Relaxed structures: Ni3InSnSe2

One point defect at a time was put into Ni3InSnSe2: Sn-on-Ni antisite; Sn vacancy; Se interstitial. The perfect cell has 28 atoms. Its lattice was held, and the atoms relaxed.

A neutral Sn-on-Ni antisite in Ni3InSnSe2 (R-3m), 28-atom cell, relaxed in r2SCAN:
{"group": "C2/m", "cell": {"a": 11.24, "b": 10.882, "c": 7.822, "beta": 92.58}, "sites": [["In", "4h", 0, 0.256, 0.5], ["In", "4i", 0.2331, 0.5, 0.9932], ["Ni", "2b", 0, 0.5, 0], ["Ni", "4f", 0.25, 0.25, 0.5], ["Ni", "8j", 0.125, 0.3741, 0.253], ["Ni", "8j", 0.1292, 0.124, 0.2498], ["Se", "4i", 0.0311, 0, 0.6735], ["Se", "4i", 0.0337, 0.5, 0.711], ["Se", "8j", 0.2129, 0.2473, 0.785], ["Sn", "2a", 0, 0, 0], ["Sn", "4g", 0, 0.2666, 0], ["Sn", "4i", 0.2459, 0.5, 0.5021]]}

A neutral Sn-on-Ni antisite in Ni3InSnSe2 (R-3m), 28-atom cell, relaxed in PBEsol:
{"group": "C2/m", "cell": {"a": 11.156, "b": 10.735, "c": 7.741, "beta": 93.06}, "sites": [["In", "4h", 0, 0.2567, 0.5], ["In", "4i", 0.2341, 0.5, 0.9944], ["Ni", "2b", 0, 0.5, 0], ["Ni", "4f", 0.25, 0.25, 0.5], ["Ni", "8j", 0.1253, 0.3745, 0.2536], ["Ni", "8j", 0.1284, 0.1251, 0.2489], ["Se", "4i", 0.0323, 0, 0.6707], ["Se", "4i", 0.0355, 0.5, 0.7094], ["Se", "8j", 0.211, 0.2468, 0.7867], ["Sn", "2a", 0, 0, 0], ["Sn", "4g", 0, 0.2665, 0], ["Sn", "4i", 0.2459, 0.5, 0.5033]]}

A neutral Sn vacancy in Ni3InSnSe2 (R-3m), 28-atom cell, relaxed in r2SCAN:
{"group": "R-3m", "cell": {"a": 10.882, "c": 13.979}, "sites": [["In", "3a", 0, 0, 0], ["In", "9e", 0, 0.5, 0], ["Ni", "18g", 0, 0.2631, 0.5], ["Ni", "18h", 0.0819, 0.1638, 0.1653], ["Se", "6c", 0, 0, 0.287], ["Se", "18h", 0.0054, 0.5027, 0.283], ["Sn", "9d", 0, 0.5, 0.5]]}

A neutral Sn vacancy in Ni3InSnSe2 (R-3m), 28-atom cell, relaxed in PBEsol:
{"group": "R-3m", "cell": {"a": 10.735, "c": 13.913}, "sites": [["In", "3a", 0, 0, 0], ["In", "9e", 0, 0.5, 0], ["Ni", "18g", 0, 0.2593, 0.5], ["Ni", "18h", 0.0821, 0.1642, 0.1658], ["Se", "6c", 0, 0, 0.2894], ["Se", "18h", 0.0056, 0.5028, 0.285], ["Sn", "9d", 0, 0.5, 0.5]]}

A neutral Se interstitial in Ni3InSnSe2 (R-3m), 28-atom cell, relaxed in r2SCAN:
29
Lattice="0 -6.2829 -4.6597 -5.4412 3.1415 -4.6597 5.4412 3.1415 -4.6597" pbc="T T T"
Se -0.136 -0.15 -10.049
In 0.085 6.07 -9.243
Se -2.477 -1.516 -8.998
Se 2.673 -1.545 -8.625
In 2.875 1.627 -8.618
Se 0.042 2.996 -8.64
Ni -4.56 -1.282 -8.152
Ni -1.218 -2.445 -7.26
Ni -2.577 0.014 -7.216
Ni 4.104 -2.364 -7.082
Sn -0.028 -0.106 -7.066
Ni -1.464 2.308 -7.083
Ni 1.365 -2.473 -6.986
Ni -4.103 2.28 -6.951
Ni -0.008 4.571 -7.028
Sn 2.684 4.615 -6.989
Ni 2.537 -0.138 -6.785
Ni 1.16 2.195 -6.822
Sn 5.108 0.178 -6.685
Se -3.311 -2.021 -6.285
Se -2.701 1.445 -5.374
Se -0.027 -3.192 -5.313
Se 2.68 1.588 -5.276
In 2.622 -1.619 -4.672
In 0.006 3.014 -4.697
Se -0.013 -0.062 -3.954
Sn 2.719 1.522 -2.424
Ni 0.004 1.59 -2.378
Ni -1.238 -0.609 -2.066

A neutral Se interstitial in Ni3InSnSe2 (R-3m), 28-atom cell, relaxed in PBEsol:
29
Lattice="0 -6.1979 -4.6377 -5.3676 3.099 -4.6377 5.3676 3.099 -4.6377" pbc="T T T"
Se -0.16 -0.147 -9.974
In 0.077 5.945 -9.196
Se -2.419 -1.49 -8.953
Se 2.633 -1.513 -8.619
In 2.881 1.589 -8.628
Se 0.051 2.929 -8.608
Ni -4.523 -1.276 -8.158
Ni -1.215 -2.419 -7.215
Ni -2.599 0.025 -7.171
Ni 1.346 -2.425 -6.954
Ni 4.032 -2.326 -7.048
Sn -0.04 -0.088 -7.009
Ni -1.428 2.27 -7.017
Ni -0.02 4.491 -6.979
Sn 2.642 4.56 -6.98
Ni -4.037 2.261 -6.917
Ni 2.512 -0.13 -6.761
Ni 1.206 2.188 -6.798
Sn 5.071 0.182 -6.654
Se -3.339 -2.027 -6.279
Se -0.049 -3.124 -5.275
Se -2.666 1.418 -5.307
Se 2.668 1.558 -5.22
In 0.033 2.971 -4.67
In 2.591 -1.582 -4.645
Se 0.001 -0.053 -3.963
Sn 2.675 1.502 -2.402
Ni 0.011 1.572 -2.361
Ni -1.226 -0.59 -2.065
